Relaxed point defects in RbGa3O5 (R-3c)

Each is one defect in a periodic cell, named by the atoms that it adds and removes. Nearby atoms may have rearranged, and its site needn't be the most stable one. Unless it was free, the lattice is the bulk crystal's, which may come from another functional.

One interstitial H atom (Ga36HO60Rb12, charge +1), loosely relaxed in r2SCAN:
109
Lattice="7.6723 4.4296 0 7.6723 -4.4296 0 2.5574 -1.4765 -18.3168" pbc="T T T"
Rb 10.234 -2.963 -18.274
O 12.78 -1.476 -18.307
Rb 7.7 1.503 -18.237
Rb 12.739 1.501 -18.217
H 9.959 -5.542 -17.711
Ga 7.675 -1.492 -16.471
Ga 12.785 -1.486 -16.415
O 9.392 -4.413 -15.965
O 6.749 -3.021 -15.983
O 9.462 -1.565 -15.981
O 6.831 0.083 -15.979
O 11.851 -3.023 -15.937
O 14.578 -1.553 -15.931
O 4.355 -1.542 -15.891
O 11.936 0.088 -15.919
O 9.313 1.408 -15.898
Ga 10.253 2.911 -15.244
Ga 10.221 -0.063 -15.082
Ga 5.153 -0.008 -15.083
Ga 15.333 -0.007 -15.094
Ga 5.162 -2.968 -14.716
Ga 10.217 -2.952 -14.735
Ga 7.665 1.423 -14.724
O 11.089 -4.538 -13.797
O 13.575 -3.086 -13.75
O 11.014 -1.379 -13.751
O 16.256 -1.426 -13.793
O 13.771 -0.018 -13.753
O 10.996 1.491 -13.776
O 8.471 -3.081 -13.749
O 5.927 -1.385 -13.727
O 8.639 -0.031 -13.729
Ga 7.68 -1.494 -12.761
Ga 12.79 -1.491 -12.795
Ga 10.235 2.943 -12.524
Ga 7.671 -4.418 -12.44
Ga 5.158 -0.024 -12.43
Ga 10.208 -0.027 -12.434
O 12.01 -2.938 -11.589
O 14.433 -1.439 -11.582
O 11.93 -0.094 -11.585
O 9.347 -4.54 -11.48
O 6.913 -2.916 -11.527
O 4.204 -1.403 -11.479
O 9.294 -1.437 -11.519
O 6.832 -0.117 -11.515
O 9.48 1.485 -11.478
Ga 10.234 -2.955 -11.043
Ga 7.666 1.465 -11.037
Ga 12.797 1.46 -11.047
Rb 12.792 -1.479 -9.253
O 10.253 -2.954 -9.166
Rb 7.678 -1.477 -9.215
O 7.662 1.492 -9.161
O 12.785 1.457 -9.169
Rb 2.561 -1.477 -9.148
Rb 5.121 -0.002 -9.073
Rb 10.228 -0.003 -9.077
Rb 15.344 -0.004 -9.081
Ga 5.117 -2.954 -7.247
Ga 10.237 -2.945 -7.245
Ga 7.67 1.484 -7.242
O 8.436 -2.991 -6.815
O 5.974 -1.369 -6.809
O 11.092 -1.36 -6.815
O 3.49 -0.056 -6.801
O 8.608 -0.054 -6.818
O 13.726 -0.06 -6.818
O 5.872 1.437 -6.806
O 10.992 1.443 -6.804
O 8.533 3.065 -6.803
Ga 2.555 -1.47 -5.886
Ga 7.677 -1.471 -5.909
Ga 12.788 -1.468 -5.907
Ga 7.672 -4.422 -5.564
Ga 5.115 0.006 -5.554
Ga 10.23 0.01 -5.554
O 6.876 -2.852 -4.596
O 4.159 -1.465 -4.585
O 9.274 -1.462 -4.601
O 1.755 -0.083 -4.586
O 6.878 -0.084 -4.596
O 11.987 -0.087 -4.598
O 4.316 1.582 -4.599
O 9.434 1.579 -4.594
O 6.714 2.968 -4.59
Ga 5.103 -2.941 -3.64
Ga 10.233 -2.936 -3.635
Ga 7.67 1.489 -3.632
Ga 2.56 -1.467 -3.273
Ga 12.772 -1.473 -3.286
Ga 7.67 -1.445 -3.292
O 8.609 -2.86 -2.394
O 5.975 -1.572 -2.381
O 11.085 -1.57 -2.367
O 3.309 0.061 -2.376
O 8.429 0.064 -2.371
O 13.516 0.065 -2.397
O 11.153 1.548 -2.364
O 6.042 1.551 -2.375
O 8.526 2.857 -2.393
Ga 7.656 -4.404 -2.098
Ga 5.11 0.01 -1.946
Ga 10.225 0.009 -1.914
O 7.736 4.341 -0.184
Rb 5.074 -2.924 -0.122
Rb 10.235 -2.945 -0.09
Rb 7.66 1.487 -0.091
O 5.115 -0.002 -0.03

One interstitial H atom (Ga36HO60Rb12, charge -1), loosely relaxed in r2SCAN:
109
Lattice="7.6723 4.4296 0 7.6723 -4.4296 0 2.5574 -1.4765 -18.3168" pbc="T T T"
Rb 10.227 -2.933 -18.274
Rb 5.085 -2.909 -18.192
Rb 7.681 1.481 -18.193
H 11.155 -4.644 -17.184
Ga 2.649 -1.339 -16.524
Ga 7.671 -1.481 -16.394
Ga 12.784 -1.463 -16.396
O 9.292 -4.266 -15.878
O 6.747 -3.012 -15.937
O 11.87 -2.956 -15.871
O 9.468 -1.472 -15.947
O 14.573 -1.516 -15.932
O 6.822 0.111 -15.945
O 11.93 0.102 -15.941
O 9.342 1.527 -15.931
O 4.425 -1.638 -15.787
Ga 5.103 -0.017 -15.069
Ga 10.228 0.066 -15.058
Ga 15.329 0.005 -15.022
Ga 10.213 -2.934 -14.7
Ga 7.691 1.5 -14.702
Ga 5.13 -2.958 -14.642
O 11.183 -4.418 -13.711
O 8.465 -3.016 -13.671
O 13.598 -3.044 -13.708
O 5.946 -1.366 -13.672
O 11.015 -1.364 -13.708
O 16.123 -1.367 -13.685
O 8.633 0.029 -13.722
O 13.742 0.007 -13.707
O 11.03 1.368 -13.67
Ga 2.558 -1.467 -12.781
Ga 7.682 -1.455 -12.75
Ga 12.782 -1.483 -12.77
Ga 7.678 -4.416 -12.399
Ga 5.125 0.004 -12.433
Ga 10.238 0.008 -12.419
O 9.375 -4.532 -11.489
O 6.915 -2.909 -11.476
O 12.031 -2.907 -11.505
O 4.184 -1.404 -11.496
O 9.3 -1.395 -11.483
O 14.408 -1.403 -11.487
O 6.816 -0.096 -11.481
O 11.933 -0.108 -11.488
O 9.474 1.527 -11.493
Ga 5.112 -2.947 -11.067
Ga 10.231 -2.946 -11.074
Ga 7.675 1.487 -11.07
O 10.233 -2.952 -9.157
O 5.113 -2.949 -9.152
Rb 2.561 -1.474 -9.237
Rb 7.674 -1.476 -9.227
Rb 12.787 -1.476 -9.234
O 7.675 1.483 -9.151
Rb 7.673 -4.429 -9.097
Rb 5.118 0.001 -9.107
Rb 10.232 0.003 -9.104
Ga 10.232 -2.958 -7.263
Ga 7.676 1.474 -7.261
Ga 12.789 1.474 -7.261
O 8.434 -3.006 -6.812
O 5.975 -1.372 -6.811
O 11.089 -1.375 -6.818
O 3.496 -0.067 -6.815
O 8.606 -0.069 -6.816
O 13.726 -0.065 -6.818
O 5.876 1.425 -6.809
O 10.989 1.428 -6.82
O 8.532 3.058 -6.811
Ga 7.673 -1.485 -5.908
Ga 12.789 -1.479 -5.914
Ga 10.231 2.944 -5.914
Ga 5.118 -0.004 -5.559
Ga 10.23 -0.008 -5.565
Ga 15.347 -0.008 -5.559
O 6.875 -2.862 -4.613
O 4.163 -1.487 -4.606
O 9.27 -1.491 -4.607
O 1.77 -0.104 -4.61
O 6.879 -0.105 -4.596
O 11.986 -0.099 -4.624
O 4.318 1.568 -4.61
O 9.442 1.557 -4.618
O 6.718 2.941 -4.608
Ga 10.227 -2.963 -3.642
Ga 7.679 1.463 -3.633
Ga 12.783 1.469 -3.636
Ga 2.566 -1.482 -3.29
Ga 7.675 -1.499 -3.282
Ga 12.778 -1.484 -3.292
O 8.595 -2.935 -2.396
O 5.976 -1.588 -2.384
O 11.072 -1.563 -2.421
O 3.334 0.041 -2.407
O 8.437 0.028 -2.392
O 13.518 0.056 -2.444
O 6.043 1.533 -2.382
O 11.165 1.542 -2.379
O 8.541 2.817 -2.432
Ga 15.312 -0.052 -1.951
Ga 5.125 -0.009 -1.909
Ga 10.231 0.014 -1.909
Rb 10.32 -2.903 -0.201
Rb 7.685 1.471 -0.07
Rb 12.782 1.471 -0.061
O 7.471 4.149 -0.145
O 5.109 -0.016 -0.008
O 10.24 0.019 -0.009

One interstitial H atom (Ga36HO60Rb12, atomic moments summing to 0.8 μB), loosely relaxed in r2SCAN:
109
Lattice="7.6723 4.4296 0 7.6723 -4.4296 0 2.5574 -1.4765 -18.3168" pbc="T T T"
Rb 5.142 -2.953 -18.262
Rb 7.673 1.449 -18.261
Ga 12.824 -1.424 -16.486
Ga 7.716 -1.513 -16.421
Ga 10.246 2.926 -16.416
H 11.027 -3.402 -16.255
O 11.962 -3.102 -16.079
O 9.489 -4.272 -15.961
O 6.763 -3.05 -15.971
O 4.376 -1.553 -15.955
O 14.603 -1.544 -15.991
O 6.836 0.065 -15.96
O 11.921 0.094 -15.972
O 9.297 1.393 -15.976
O 9.524 -1.591 -15.93
Ga 10.227 -0.015 -15.056
Ga 15.368 -0.029 -15.073
Ga 5.176 -0.093 -15.012
Ga 12.795 1.436 -14.694
Ga 7.677 1.453 -14.708
Ga 10.114 -2.931 -14.441
O 13.566 -3.072 -13.764
O 16.144 -1.374 -13.766
O 11.186 -4.421 -13.739
O 8.393 -3.055 -13.694
O 5.899 -1.413 -13.708
O 11.034 -1.394 -13.726
O 8.628 -0.024 -13.734
O 13.745 -0.035 -13.747
O 11.02 1.362 -13.738
Ga 12.79 -1.487 -12.765
Ga 10.222 2.938 -12.77
Ga 7.643 -1.468 -12.725
Ga 5.096 0.001 -12.401
Ga 10.223 0.002 -12.415
Ga 15.314 -0.012 -12.41
O 9.358 -4.537 -11.53
O 6.894 -2.92 -11.494
O 12.012 -2.909 -11.515
O 4.161 -1.418 -11.509
O 9.287 -1.421 -11.513
O 14.398 -1.434 -11.518
O 6.795 -0.107 -11.504
O 11.919 -0.114 -11.514
O 9.461 1.518 -11.517
Ga 7.668 1.469 -11.059
Ga 12.767 1.472 -11.059
Ga 10.215 -2.96 -11.044
O 10.221 -2.96 -9.153
Rb 7.666 -1.483 -9.225
Rb 12.78 -1.481 -9.232
O 7.669 1.472 -9.158
O 12.771 1.472 -9.153
Rb 10.223 2.952 -9.231
Rb 5.105 -0.008 -9.088
Rb 10.223 -0.008 -9.092
Rb 15.335 -0.006 -9.092
Ga 10.229 -2.956 -7.254
Ga 7.674 1.472 -7.258
Ga 12.785 1.469 -7.256
O 8.432 -3.008 -6.812
O 5.972 -1.376 -6.815
O 11.091 -1.375 -6.81
O 3.492 -0.065 -6.812
O 8.608 -0.067 -6.816
O 13.722 -0.068 -6.812
O 5.876 1.425 -6.809
O 10.987 1.425 -6.807
O 8.53 3.055 -6.807
Ga 7.671 -1.485 -5.924
Ga 12.79 -1.483 -5.91
Ga 10.231 2.948 -5.911
Ga 5.116 -0.007 -5.563
Ga 10.231 -0.005 -5.564
Ga 15.347 -0.007 -5.56
O 6.876 -2.865 -4.609
O 4.162 -1.482 -4.602
O 9.279 -1.487 -4.608
O 1.767 -0.104 -4.599
O 6.881 -0.103 -4.606
O 11.993 -0.103 -4.596
O 4.325 1.565 -4.602
O 9.439 1.565 -4.599
O 6.721 2.947 -4.597
Ga 10.238 -2.962 -3.642
Ga 7.676 1.472 -3.637
Ga 12.79 1.47 -3.638
Ga 2.567 -1.479 -3.289
Ga 7.679 -1.488 -3.316
Ga 12.791 -1.483 -3.288
O 8.609 -2.905 -2.399
O 5.983 -1.59 -2.396
O 11.093 -1.592 -2.388
O 3.325 0.042 -2.387
O 8.436 0.039 -2.405
O 13.55 0.038 -2.385
O 6.056 1.532 -2.381
O 11.176 1.539 -2.383
O 8.544 2.835 -2.38
Ga 10.238 0 -1.966
Ga 5.123 -0.009 -1.936
Ga 15.35 -0.016 -1.932
Rb 7.656 -1.454 -0.139
O 10.218 -0.001 -0.054
Rb 12.796 1.45 -0.092
Rb 2.561 1.456 -0.126
Rb 7.683 1.496 -0.085
O 7.681 -4.419 -0.019
O 5.147 -0.022 -0.022
